Relaxed surfaces of RhCu2Al7 (P4/mnc)

Miller indices refer to the conventional cell with roughly a = 6.4 Å, c = 14.7 Å. A slab's termination, or an adsorbate's site, needn't be the most stable one. Unless it was free, the lattice is the bulk crystal's, which may come from another functional.

A (101) slab (56 Al, 16 Cu and 8 Rh atoms), relaxed in r2SCAN:
80
Lattice="6.3726 0 0 0 16.0686 0 0 0 24.9344" pbc="T T F"
Cu 1.687 6.507 7.358
Cu 1.499 14.541 7.358
Al 5.277 2.069 7.511
Al 3.637 4.98 7.525
Al 4.282 10.103 7.511
Al 5.922 13.014 7.525
Al 3.163 0.349 7.579
Al 0.023 8.383 7.579
Cu 5.799 6.028 8.213
Al 3.777 7.553 8.178
Cu 3.76 14.062 8.213
Al 5.782 15.587 8.178
Al 1.133 4.222 8.253
Al 2.053 12.257 8.253
Rh 3.17 2.754 8.447
Rh 0.016 10.788 8.447
Al 1.071 1.581 8.919
Al 2.115 9.615 8.919
Al 5.108 3.934 9.504
Al 4.451 11.968 9.504
Al 1.268 6.982 9.702
Al 1.919 15.016 9.702
Al 4.133 1.244 10.215
Al 5.426 9.278 10.215
Al 5.072 6.591 10.568
Al 4.487 14.626 10.568
Rh 6.369 0.188 10.721
Al 2.591 3.486 10.701
Rh 3.19 8.223 10.721
Al 0.595 11.521 10.701
Cu 0.551 4.895 10.905
Cu 2.635 12.929 10.905
Al 0.012 2.494 11.724
Al 3.174 10.528 11.724
Al 2.172 0.504 11.923
Cu 4.651 4.484 11.933
Al 2.627 6.068 11.914
Al 1.014 8.538 11.923
Cu 4.908 12.518 11.933
Al 0.56 14.102 11.914
Al 3.746 2.419 13.021
Cu 1.721 4.003 13.002
Al 4.2 7.983 13.011
Al 5.813 10.453 13.021
Cu 1.465 12.037 13.002
Al 5.359 16.017 13.011
Al 6.361 5.993 13.21
Al 3.198 14.027 13.21
Cu 5.821 3.592 14.029
Cu 3.738 11.626 14.029
Rh 3.183 0.264 14.214
Al 3.781 5 14.233
Rh 0.003 8.298 14.214
Al 5.778 13.035 14.233
Al 1.301 1.895 14.367
Al 1.886 9.929 14.367
Al 2.24 7.242 14.719
Al 0.946 15.277 14.719
Al 5.105 1.505 15.233
Al 4.454 9.539 15.233
Al 1.265 4.553 15.43
Al 1.921 12.587 15.43
Al 5.302 6.906 16.016
Al 4.257 14.94 16.016
Rh 3.203 5.733 16.487
Rh 6.356 13.767 16.487
Cu 0.574 2.459 16.722
Al 5.239 4.264 16.681
Cu 2.612 10.493 16.722
Al 4.32 12.298 16.681
Al 2.596 0.934 16.757
Al 0.591 8.968 16.757
Al 6.35 0.103 17.355
Al 2.736 3.507 17.409
Al 1.096 6.418 17.424
Al 3.209 8.138 17.355
Al 0.45 11.541 17.409
Al 2.091 14.452 17.424
Cu 4.686 1.979 17.577
Cu 4.873 10.014 17.577

A (112) slab (84 Al, 24 Cu and 12 Rh atoms), relaxed in r2SCAN:
120
Lattice="9.0123 0 0 0 17.2861 0 0 0 26.0298" pbc="T T F"
Al 1.747 5.502 7.331
Al 7.199 14.355 7.345
Al 3.09 7.741 7.441
Al 0.675 8.703 7.626
Al 7.887 10.54 7.827
Cu 6.073 12.223 7.934
Cu 2.901 3.462 8.028
Al 1.097 1.75 8.061
Al 4.503 5.434 8.333
Al 4.511 14.169 8.32
Al 2.188 16.173 8.537
Al 6.903 7.608 8.565
Al 3.672 1.243 8.693
Cu 5.376 3.14 8.702
Al 7.268 4.756 8.69
Cu 3.692 11.835 8.708
Al 1.763 13.37 8.674
Al 5.428 9.977 8.777
Rh 0.061 6.503 8.864
Rh 9.01 15.093 8.85
Al 0.871 4.183 9.447
Al 8.12 12.823 9.357
Al 6.218 0.856 9.472
Cu 8.126 2.407 9.522
Rh 4.546 7.7 9.49
Al 2.818 9.561 9.478
Cu 0.835 10.982 9.513
Rh 4.476 16.347 9.559
Al 6.772 15.332 9.919
Al 8.964 0.025 10.001
Al 2.3 6.526 9.994
Al 0.018 8.605 10.257
Al 3.533 3.708 10.401
Cu 7.434 10.649 10.434
Al 5.538 12.348 10.369
Cu 1.602 2.073 10.52
Al 6.306 3.388 11.013
Al 2.696 12.025 10.984
Al 0.887 14.525 11.046
Al 8.105 5.883 11.082
Al 5.386 5.953 11.142
Al 3.623 14.596 11.11
Al 6.238 8.578 11.168
Al 2.785 17.242 11.154
Cu 7.38 1.209 11.726
Al 3.538 8.132 11.789
Cu 1.656 9.849 11.777
Al 5.471 16.784 11.822
Al 0.02 11.847 12.033
Al 8.972 3.207 12.075
Al 2.266 5.183 12.329
Al 6.732 13.894 12.276
Cu 0.759 0.755 12.46
Cu 8.248 9.419 12.52
Rh 4.508 12.771 12.632
Al 2.76 2.307 12.737
Rh 4.518 4.132 12.687
Al 0.963 7.565 12.714
Al 6.27 10.963 12.686
Al 8.039 16.234 12.699
Al 5.48 1.893 13.331
Al 7.248 7.164 13.344
Al 3.544 10.562 13.316
Rh 9.001 13.995 13.343
Al 1.746 15.82 13.293
Rh 9.011 5.356 13.397
Cu 5.27 8.708 13.51
Cu 3.748 0.085 13.57
Al 2.24 12.944 13.701
Al 6.787 4.233 13.754
Al 4.486 6.28 13.997
Al 4.546 14.92 13.954
Al 8.047 1.343 14.208
Al 0.969 9.995 14.24
Cu 2.85 8.278 14.253
Cu 6.139 16.918 14.304
Al 1.721 0.885 14.876
Al 0.883 3.531 14.92
Al 7.281 9.549 14.862
Al 5.413 12.244 14.947
Al 8.132 12.174 14.887
Al 3.62 3.602 14.984
Al 1.81 6.102 15.046
Al 7.213 14.739 15.017
Cu 2.904 16.054 15.51
Cu 6.084 7.478 15.595
Al 0.973 14.419 15.629
Al 7.981 5.779 15.661
Al 4.489 9.522 15.773
Al 4.554 0.816 16.028
Al 2.206 11.601 16.036
Al 6.746 2.795 16.111
Rh 0.03 1.78 16.471
Cu 3.672 7.145 16.517
Rh 8.972 10.427 16.54
Cu 5.392 15.72 16.508
Al 1.688 8.566 16.552
Al 3.635 13.944 16.582
Al 7.3 17.271 16.558
Al 5.399 5.304 16.673
Rh 4.509 3.034 17.18
Rh 4.445 11.624 17.166
Cu 0.814 6.292 17.321
Al 8.09 8.15 17.253
Al 6.251 13.371 17.339
Cu 8.142 14.987 17.328
Al 0.834 16.884 17.337
Al 2.743 4.757 17.355
Al 2.318 1.954 17.492
Al 6.616 10.519 17.465
Al 9.007 3.958 17.709
Al 0.003 12.693 17.697
Cu 1.605 14.665 18.002
Al 3.409 16.377 17.969
Cu 7.446 5.903 18.096
Al 5.631 7.587 18.203
Al 3.831 9.424 18.404
Al 1.416 10.386 18.589
Al 6.32 3.772 18.684
Al 2.759 12.625 18.699

A (111) slab (84 Al, 24 Cu and 12 Rh atoms), relaxed in r2SCAN:
120
Lattice="9.0123 0 0 4.5061 15.4238 0 0 0 28.2799" pbc="T T F"
Al 2.667 0.47 7.378
Al 6.743 2.338 8.22
Al 8.277 5.159 8.238
Al 9.003 0.484 8.332
Cu 6.047 13.936 8.415
Al 1.869 4.518 8.459
Cu 3.593 6.337 8.61
Rh 4.499 1.495 8.655
Al 7.688 7.665 8.67
Al 7.833 12.248 8.738
Al 10.717 15.13 8.845
Al 9.747 10.528 8.947
Rh 8.997 2.929 8.998
Al 4.494 3.964 9.094
Cu 6.058 5.927 9.109
Al 2.962 9.175 9.104
Al 10.318 7.019 9.218
Cu 12.684 13.74 9.279
Al 2.281 2.011 9.665
Al 8.103 14.833 9.666
Al 5.38 11.988 9.808
Al 6.852 9.765 10.068
Cu 9.846 13.085 10.219
Al 7.176 4.034 10.42
Al 4.691 7.549 10.418
Al 11.814 11.688 10.53
Rh 9.036 8.623 10.687
Cu 2.787 5.464 10.776
Al 5.512 14.645 10.762
Al 5.441 1.465 10.916
Al 8.174 1.539 10.913
Al 9.894 3.906 11.076
Rh 4.501 9.938 11.072
Al 7.294 6.784 11.199
Cu 7.41 13.025 11.245
Cu 5.216 5.238 11.396
Al 11.709 14.467 11.442
Al 9.011 11.014 11.527
Al 11.271 8.972 11.823
Al 3.526 3.455 11.947
Al 9.945 6.63 11.977
Al 2.242 1.134 12.249
Al 6.234 11.18 12.466
Al 9.033 14.569 12.492
Cu 8.211 4.893 12.642
Cu 10.66 12.577 12.726
Al 6.2 3.338 12.827
Rh 9.019 0.208 12.883
Al 3.547 6.371 12.895
Al 5.406 8.639 13.049
Al 8.12 8.64 13.026
Al 3.538 10.937 13.192
Rh 4.49 1.55 13.278
Al 6.258 13.868 13.347
Cu 1.661 4.655 13.359
Al 9.005 2.622 13.573
Al 6.229 6.067 13.637
Cu 8.243 12.344 13.557
Al 6.742 0.607 13.857
Al 12.547 13.643 14.069
Al 9.984 10.622 14.211
Al 11.283 8.235 14.423
Al 2.783 2.774 14.643
Al 9.019 6.22 14.707
Cu 5.275 11.921 14.723
Cu 7.351 4.186 14.921
Al 7.26 10.397 14.933
Rh 4.522 7.292 15.002
Al 9.981 13.328 15.088
Al 3.607 0.202 15.231
Al 0.893 0.201 15.254
Al 5.465 2.471 15.385
Rh 9.006 8.633 15.397
Al 2.812 5.503 15.453
Cu 9.813 3.948 15.638
Cu 11.871 11.688 15.554
Al 4.485 9.696 15.788
Al 7.284 13.085 15.814
Al 6.77 7.708 16.031
Al 8.08 2.211 16.303
Al 5.486 5.386 16.333
Al 11.259 15.293 16.457
Al 10.821 9.799 16.837
Al 4.508 13.251 16.753
Cu 3.796 3.604 16.884
Cu 6.109 11.24 17.034
Al 1.719 2.058 17.081
Al 8.13 4.935 17.204
Rh 9.018 14.328 17.208
Al 9.85 7.302 17.367
Al 3.571 7.376 17.364
Cu 6.226 3.377 17.504
Al 8.007 9.62 17.518
Rh 8.989 0.218 17.593
Al 10.716 12.577 17.75
Al 4.321 1.292 17.862
Al 1.837 4.807 17.86
Cu 3.672 11.181 18.06
Al 6.666 14.5 18.211
Al 8.139 12.277 18.472
Al 6.731 6.83 18.615
Al 5.415 9.432 18.614
Cu 9.847 10.525 19.001
Al 7.706 1.822 19.062
Cu 2.954 2.915 19.171
Al 4.518 4.878 19.186
Al 10.556 15.09 19.176
Rh 9.028 5.912 19.282
Al 12.784 13.737 19.333
Al 2.802 9.135 19.435
Al 5.685 12.017 19.542
Al 1.324 1.177 19.61
Rh 4.514 7.346 19.625
Cu 5.42 2.504 19.669
Al 7.143 4.323 19.821
Al 9.021 8.357 19.948
Cu 7.471 10.329 19.865
Al 9.748 3.682 20.041
Al 2.269 6.503 20.06
Al 6.345 8.371 20.902

A (102) slab (84 Al, 24 Cu and 12 Rh atoms), relaxed in r2SCAN:
120
Lattice="6.3726 0 0 0 19.4944 0 0 0 28.7639" pbc="T T F"
Al 3.614 3.689 7.607
Rh 3.12 1.265 7.723
Cu 1.679 5.207 7.736
Al 0.705 12.788 7.679
Al 1.989 16.714 7.784
Al 1.171 2.716 7.972
Al 1.191 10.109 8.036
Al 1.129 19.359 7.978
Cu 2.624 14.296 8.276
Cu 5.793 4.488 8.367
Al 0.021 6.959 8.464
Al 3.204 11.819 8.471
Al 4.457 15.966 8.463
Al 4.131 18.647 8.582
Al 3.765 6.082 8.798
Al 5.177 1.901 8.853
Al 4.085 8.924 8.909
Cu 4.933 13.545 8.964
Rh 6.333 17.504 9.115
Al 0.522 15.076 9.345
Al 5.786 11.367 9.694
Rh 0.012 8.971 9.99
Al 2.679 1.152 10.054
Al 1.255 4.906 10.091
Cu 1.467 12.894 10.153
Al 2.139 7.691 10.269
Al 2.165 17.523 10.352
Cu 0.57 2.495 10.596
Al 5.01 4.192 10.708
Al 1.953 10.463 10.657
Al 6.347 19.429 10.72
Al 3.175 14.667 10.792
Cu 3.797 12.165 10.975
Al 5.43 6.884 11.158
Al 5.409 16.571 11.231
Cu 4.684 1.787 11.453
Rh 3.196 5.76 11.458
Al 4.482 9.72 11.484
Al 5.808 13.562 11.49
Al 2.621 3.317 11.879
Al 3.741 18.985 12.001
Cu 1.692 1.022 12.4
Al 0.559 8.808 12.463
Rh 3.176 16.564 12.475
Al 1.904 12.626 12.564
Al 0.99 5.727 12.666
Al 0.957 15.409 12.766
Al 1.273 18.108 13.045
Al 6.37 2.846 13.133
Al 3.194 7.656 13.109
Cu 2.598 10.196 13.118
Cu 5.776 0.3 13.246
Al 4.46 11.891 13.382
Al 4.166 4.803 13.569
Al 4.135 14.575 13.7
Al 3.732 1.67 13.821
Cu 4.907 9.46 13.931
Al 5.109 17.364 13.866
Rh 6.364 13.418 13.997
Al 5.816 7.161 14.387
Al 0.557 10.996 14.377
Rh 0.009 4.739 14.767
Cu 1.466 8.696 14.833
Al 1.264 0.793 14.898
Al 2.64 16.487 14.942
Al 2.237 3.582 15.064
Al 2.207 13.353 15.195
Al 1.912 6.266 15.382
Cu 0.597 17.856 15.518
Cu 3.775 7.96 15.646
Al 0.003 15.311 15.631
Al 5.1 0.048 15.719
Al 3.178 10.501 15.655
Al 5.416 2.748 15.998
Al 5.382 12.43 16.098
Al 4.468 5.53 16.2
Rh 3.196 1.593 16.289
Al 5.814 9.349 16.301
Cu 4.681 17.135 16.364
Al 2.632 18.666 16.763
Al 3.751 14.84 16.885
Al 0.564 4.595 17.274
Al 1.89 8.437 17.28
Rh 3.176 12.397 17.306
Cu 1.689 16.37 17.311
Al 0.964 1.586 17.533
Al 0.942 11.272 17.606
Cu 2.576 5.991 17.789
Al 3.197 3.49 17.972
Al 0.026 18.222 18.044
Al 4.42 7.693 18.107
Al 1.362 13.965 18.056
Cu 5.802 15.661 18.168
Al 4.208 0.634 18.412
Al 4.233 10.465 18.495
Cu 4.905 5.263 18.611
Al 5.117 13.251 18.673
Al 3.694 17.005 18.71
Rh 6.36 9.186 18.774
Al 0.587 6.79 19.07
Al 5.85 3.081 19.419
Rh 0.04 0.653 19.649
Cu 1.44 4.612 19.8
Al 2.287 9.233 19.855
Al 1.196 16.256 19.911
Al 2.608 12.075 19.966
Al 2.242 19.005 20.182
Al 1.916 2.191 20.301
Al 3.169 6.337 20.293
Al 6.352 11.198 20.3
Cu 0.58 13.669 20.397
Cu 3.748 3.861 20.488
Al 5.181 8.048 20.728
Al 5.202 15.441 20.792
Al 5.243 18.292 20.786
Al 4.384 1.443 20.98
Cu 4.694 12.95 21.028
Rh 3.253 16.892 21.041
Al 5.667 5.369 21.084
Al 2.758 14.468 21.157

A (113) slab (112 Al, 32 Cu and 16 Rh atoms), relaxed in r2SCAN:
160
Lattice="9.0123 0 0 4.5061 20.0084 0 0 0 27.5847" pbc="T T F"
Al 7.344 2.724 7.268
Al 6.797 5.567 7.512
Al 7.872 8.604 7.494
Rh 9.005 4.497 7.643
Al 4.595 17.959 7.595
Cu 8.274 0.392 7.697
Cu 6.032 10.389 7.733
Al 6.893 12.84 7.67
Al 0.973 2.226 7.755
Al 5.448 15.424 7.912
Al 5.345 7.986 8.098
Cu 6.117 19.875 8.216
Al 8.143 15.222 8.312
Al 2.36 4.466 8.427
Cu 3.606 9.804 8.406
Al 3.425 1.553 8.48
Rh 4.528 5.702 8.523
Al 4.393 12.161 8.483
Al 7.257 17.706 8.524
Al 2.742 7.391 8.704
Al 10.707 11.371 8.68
Al 6.252 1 8.972
Al 9.032 6.515 9.078
Cu 9.859 8.956 9.069
Al 8.065 10.753 9.147
Al 11.153 14.104 9.138
Al 9.969 17.13 9.057
Rh 8.924 13.096 9.222
Cu 11.845 18.769 9.32
Al 5.314 3.537 9.35
Al 8.111 3.627 9.684
Al 12.551 16.451 9.764
Cu 7.394 8.406 9.965
Rh 4.503 14.153 10.048
Al 9.011 0.741 10.109
Al 5.483 10.067 10.147
Cu 5.267 18.306 10.109
Al 6.223 6.148 10.227
Al 6.727 12.894 10.413
Al 6.206 15.968 10.509
Al 7.261 19.765 10.495
Al 2.278 2.721 10.683
Al 3.496 5.579 10.741
Al 2.69 9.6 10.706
Rh 4.524 1.532 10.795
Cu 8.234 17.397 10.936
Cu 10.615 7.321 10.997
Al 9.017 14.913 10.961
Al 9.975 19.224 10.992
Al 9.916 12.032 11.255
Al 3.623 12.094 11.303
Al 9.984 4.936 11.571
Cu 10.628 16.859 11.566
Cu 8.24 6.74 11.65
Al 9.029 9.239 11.69
Rh 9.019 2.612 11.813
Al 12.52 18.538 11.824
Al 6.772 1.463 11.922
Al 11.794 14.664 11.87
Al 7.289 4.41 12.152
Al 6.241 8.227 12.16
Al 6.751 11.075 12.349
Al 5.446 14.111 12.423
Al 6.262 18.037 12.413
Al 4.528 3.402 12.479
Rh 4.48 10.016 12.498
Cu 5.264 5.878 12.586
Al 3.525 7.696 12.649
Cu 7.362 15.779 12.765
Al 0.89 0.547 12.962
Al 3.63 0.54 12.951
Al 8.043 13.366 13.142
Cu 2.892 5.313 13.23
Rh 9.015 11.068 13.425
Cu 9.795 15.21 13.38
Al 9.011 17.699 13.412
Al 9.987 7.048 13.458
Al 1.755 3.075 13.551
Al 11.234 9.897 13.6
Al 10.759 12.856 13.753
Al 11.772 16.724 13.832
Al 7.257 6.497 14.034
Al 11.297 19.683 13.984
Al 8.038 2.524 14.127
Al 4.508 11.881 14.172
Cu 3.724 14.37 14.205
Rh 4.504 18.512 14.159
Cu 6.12 4.258 14.354
Al 5.476 16.214 14.443
Al 5.382 9.031 14.634
Al 8.122 9.025 14.622
Cu 6.156 13.801 14.82
Al 5.488 1.876 14.935
Cu 3.749 3.693 14.999
Al 4.484 6.17 15.106
Rh 9.038 19.564 15.087
Al 7.257 11.543 15.171
Al 8.072 15.469 15.161
Al 6.767 18.505 15.236
Al 2.771 1.345 15.425
Al 1.724 5.161 15.432
Al 2.24 8.108 15.663
Al 10.736 14.916 15.715
Rh 9.006 6.96 15.772
Al 10.011 11.042 15.761
Al 8.995 0.332 15.895
Cu 0.772 2.831 15.935
Al 8.041 4.635 16.014
Cu 2.89 12.721 16.019
Al 9.895 17.486 16.282
Al 12.614 17.548 16.329
Cu 7.41 2.25 16.588
Al 3.544 10.356 16.592
Cu 5.285 12.183 16.649
Al 4.502 14.667 16.624
Al 5.516 3.992 16.844
Rh 4.489 8.039 16.79
Al 6.734 6.851 16.902
Al 10.828 19.98 16.879
Al 6.257 9.815 17.09
Al 7.313 13.612 17.075
Al 6.791 16.686 17.172
Al 2.789 3.423 17.358
Al 8.036 19.513 17.438
Al 9.013 8.831 17.475
Cu 8.252 11.274 17.476
Rh 9.015 15.427 17.537
Cu 1.618 1.166 17.619
Al 9.98 13.129 17.821
Al 9.913 5.944 17.901
Al 3.698 6.034 18.234
Cu 10.686 10.811 18.265
Al 11.377 15.476 18.447
Rh 4.594 16.484 18.362
Al 5.454 18.827 18.438
Cu 8.165 0.615 18.516
Al 8.993 3.057 18.506
Al 3.549 12.45 18.528
Al 2.76 8.571 18.612
Al 6.27 2.181 18.88
Al 11.823 18.209 18.905
Rh 4.484 3.869 19.062
Al 5.587 8.019 19.105
Al 6.262 11.874 19.061
Al 9.125 17.419 19.102
Al 6.652 5.106 19.158
Cu 9.913 19.776 19.178
Al 5.375 14.358 19.273
Cu 7.401 9.705 19.368
Al 3.667 1.586 19.487
Al 8.071 14.156 19.673
Al 8.039 7.346 19.83
Rh 9.019 5.075 19.942
Cu 9.751 9.179 19.888
Al 6.626 16.74 19.915
Cu 7.486 19.191 19.852
Al 8.924 11.621 19.99
Al 1.141 0.968 20.09
Al 2.216 4.004 20.073
Al 1.668 6.848 20.317

A (110) slab (84 Al, 24 Cu and 12 Rh atoms), relaxed in r2SCAN:
120
Lattice="9.0123 0 0 0 14.7509 0 0 0 27.8584" pbc="T T F"
Al 7.748 10.239 7.622
Al 5.771 11.888 7.622
Al 3.228 8.857 7.683
Al 1.278 13.27 7.683
Al 0.754 1.036 8.039
Al 3.752 6.34 8.039
Cu 8.111 7.645 8.045
Cu 5.408 14.482 8.045
Al 5.82 8.447 8.418
Al 7.699 13.679 8.418
Al 7.159 1.528 8.477
Al 6.36 5.848 8.477
Cu 2.955 0.038 8.66
Al 2.253 3.688 8.702
Cu 1.551 7.338 8.66
Al 2.253 11.063 8.734
Al 4.541 1.886 9.249
Al 8.977 5.49 9.249
Rh 0.036 2.934 9.423
Rh 4.47 4.441 9.423
Rh 4.539 10.384 9.395
Rh 8.979 11.742 9.395
Al 0.172 9.235 9.584
Al 4.334 12.891 9.584
Al 6.759 3.688 10.219
Al 6.759 11.063 10.329
Cu 7.299 7.394 10.367
Al 2.808 8.711 10.385
Al 1.698 13.415 10.385
Cu 6.219 14.732 10.367
Al 1.834 1.478 10.474
Al 2.673 5.897 10.474
Cu 3.781 0.049 11.09
Al 8.108 1.423 11.147
Al 5.411 5.952 11.147
Cu 0.725 7.327 11.09
Al 5.455 8.844 11.2
Al 8.063 13.282 11.2
Al 3.627 3.635 11.631
Al 0.88 3.741 11.631
Al 3.596 11.018 11.662
Al 0.91 11.109 11.662
Al 5.497 1.478 12.166
Al 8.021 5.898 12.166
Al 8.062 8.829 12.205
Al 5.456 13.297 12.205
Cu 3.713 7.386 12.346
Cu 0.793 14.74 12.346
Al 1.751 8.832 12.941
Al 2.755 13.295 12.941
Al 2.798 1.402 12.994
Al 6.759 3.688 12.973
Al 1.708 5.974 12.994
Cu 7.362 0.011 13.116
Cu 6.156 7.364 13.116
Al 6.759 11.063 13.052
Al 0.006 1.874 13.903
Rh 4.518 3.001 13.925
Rh 9.001 4.375 13.925
Al 4.5 5.501 13.903
Rh 0.012 10.376 13.933
Rh 4.495 11.75 13.933
Al 4.512 9.25 13.955
Al 9.006 12.877 13.955
Cu 2.856 7.387 14.743
Cu 1.65 14.74 14.743
Al 2.253 3.688 14.806
Al 6.257 1.456 14.918
Al 7.262 5.919 14.918
Al 7.304 8.777 14.864
Al 2.253 11.063 14.885
Al 6.215 13.349 14.864
Cu 8.219 0.011 15.512
Cu 5.299 7.365 15.512
Al 3.556 1.454 15.654
Al 0.95 5.922 15.654
Al 0.991 8.853 15.693
Al 3.515 13.273 15.693
Al 8.103 3.642 16.197
Al 5.416 3.733 16.197
Al 8.133 11.01 16.227
Al 5.386 11.116 16.227
Al 0.949 1.469 16.659
Al 3.557 5.907 16.659
Al 3.602 8.799 16.711
Al 0.905 13.327 16.711
Cu 8.287 7.424 16.768
Cu 5.231 14.702 16.768
Al 6.34 8.854 17.384
Al 7.179 13.273 17.384
Cu 2.793 0.018 17.491
Al 7.314 1.336 17.473
Al 2.253 3.688 17.529
Al 6.204 6.039 17.473
Cu 1.713 7.357 17.491
Al 2.253 11.063 17.64
Al 4.678 1.86 18.274
Al 8.84 5.515 18.274
Rh 4.542 10.309 18.436
Rh 8.976 11.817 18.436
Rh 0.033 3.009 18.464
Rh 4.473 4.367 18.464
Al 0.035 9.261 18.61
Al 4.471 12.865 18.61
Al 6.759 3.688 19.124
Cu 7.462 7.413 19.198
Al 6.759 11.063 19.156
Cu 6.057 14.713 19.198
Al 1.314 1.072 19.441
Al 3.192 6.303 19.441
Al 2.653 8.903 19.382
Al 1.853 13.223 19.382
Cu 3.605 0.269 19.813
Cu 0.901 7.106 19.813
Al 5.26 8.411 19.82
Al 8.258 13.715 19.82
Al 7.735 1.481 20.175
Al 3.241 2.863 20.236
Al 1.265 4.512 20.236
Al 5.784 5.894 20.175

A (103) slab (84 Al, 24 Cu and 12 Rh atoms), relaxed in r2SCAN:
120
Lattice="6.3726 0 0 0 24.1471 0 0 0 25.9478" pbc="T T F"
Al 0.675 11.888 7.282
Al 2.511 23.961 7.282
Al 3.214 10.481 7.627
Al 6.345 22.554 7.627
Al 4.02 7.945 7.718
Al 5.539 20.019 7.718
Al 1.204 3.197 8.03
Al 1.982 15.271 8.03
Cu 0.488 0.845 8.094
Cu 2.698 12.918 8.094
Al 5.016 2.404 8.607
Al 1.994 5.844 8.644
Al 5.925 9.714 8.608
Cu 4.976 12.013 8.643
Al 4.543 14.478 8.607
Al 1.192 17.917 8.644
Al 3.634 21.788 8.608
Cu 4.583 24.086 8.643
Rh 6.278 7.271 8.728
Rh 3.281 19.344 8.728
Al 5.281 5.061 9.001
Al 4.278 17.135 9.001
Al 1.924 8.552 9.44
Al 1.263 20.626 9.44
Al 2.585 1.375 9.517
Rh 3.163 3.818 9.496
Al 0.601 13.448 9.517
Rh 0.024 15.891 9.496
Cu 1.53 11.092 9.554
Cu 1.656 23.165 9.554
Cu 3.815 10.184 10.145
Cu 5.744 22.257 10.145
Al 4.55 7.797 10.343
Al 5.009 19.87 10.343
Al 6.297 0.628 10.588
Al 3.262 12.702 10.588
Al 0.925 3.599 10.693
Al 2.261 15.673 10.693
Al 0.503 6.524 11.004
Al 5.817 11.377 10.991
Al 2.683 18.597 11.004
Al 3.742 23.451 10.991
Al 4.109 2.533 11.43
Al 3.214 5.363 11.432
Al 5.45 14.606 11.43
Al 6.345 17.437 11.432
Al 1.937 10.289 11.827
Al 1.249 22.362 11.827
Cu 2.579 7.8 11.892
Cu 0.607 19.873 11.892
Al 2.167 0.92 12.527
Al 1.019 12.993 12.527
Rh 6.341 2.169 12.57
Cu 4.878 6.949 12.625
Al 4.423 9.467 12.561
Rh 3.218 14.243 12.57
Cu 4.681 19.022 12.625
Al 5.136 21.54 12.561
Al 5.833 4.632 12.734
Al 3.726 16.706 12.734
Al 0.54 8.344 13.214
Al 2.646 20.418 13.214
Cu 1.494 6.028 13.323
Cu 1.692 18.101 13.323
Al 1.95 3.51 13.387
Rh 0.032 10.807 13.377
Al 4.206 12.057 13.421
Al 1.237 15.583 13.387
Rh 3.154 22.881 13.377
Al 5.353 24.13 13.421
Al 4.435 2.688 14.121
Cu 3.794 5.177 14.055
Al 5.124 14.761 14.121
Cu 5.765 17.25 14.055
Al 3.159 7.613 14.516
Al 2.264 10.444 14.518
Al 0.028 19.687 14.516
Al 0.923 22.517 14.518
Al 5.87 6.453 14.944
Al 3.689 18.526 14.944
Al 0.556 1.599 14.957
Al 2.631 13.673 14.957
Al 5.447 9.377 15.254
Al 4.111 21.451 15.254
Al 3.11 0.274 15.36
Al 0.076 12.348 15.36
Al 1.822 5.18 15.605
Al 1.364 17.254 15.605
Cu 2.557 2.793 15.803
Cu 0.629 14.866 15.803
Cu 4.842 1.885 16.393
Al 3.788 11.602 16.431
Cu 4.717 13.958 16.393
Al 5.771 23.675 16.431
Al 4.449 4.424 16.508
Rh 3.21 9.159 16.452
Al 5.11 16.498 16.508
Rh 6.349 21.232 16.452
Al 1.092 7.915 16.947
Al 2.095 19.989 16.947
Rh 0.095 5.706 17.22
Rh 3.092 17.779 17.22
Cu 1.397 0.964 17.305
Al 0.447 3.262 17.34
Al 4.379 7.133 17.303
Al 1.356 10.572 17.341
Cu 1.789 13.037 17.305
Al 2.739 15.336 17.34
Al 5.18 19.206 17.303
Al 1.83 22.646 17.341
Cu 3.675 0.058 17.854
Al 5.169 9.779 17.918
Cu 5.884 12.132 17.854
Al 4.39 21.853 17.918
Al 2.353 5.031 18.23
Al 0.834 17.105 18.23
Al 3.158 2.496 18.321
Al 0.028 14.569 18.321
Al 5.698 1.089 18.666
Al 3.861 13.162 18.666
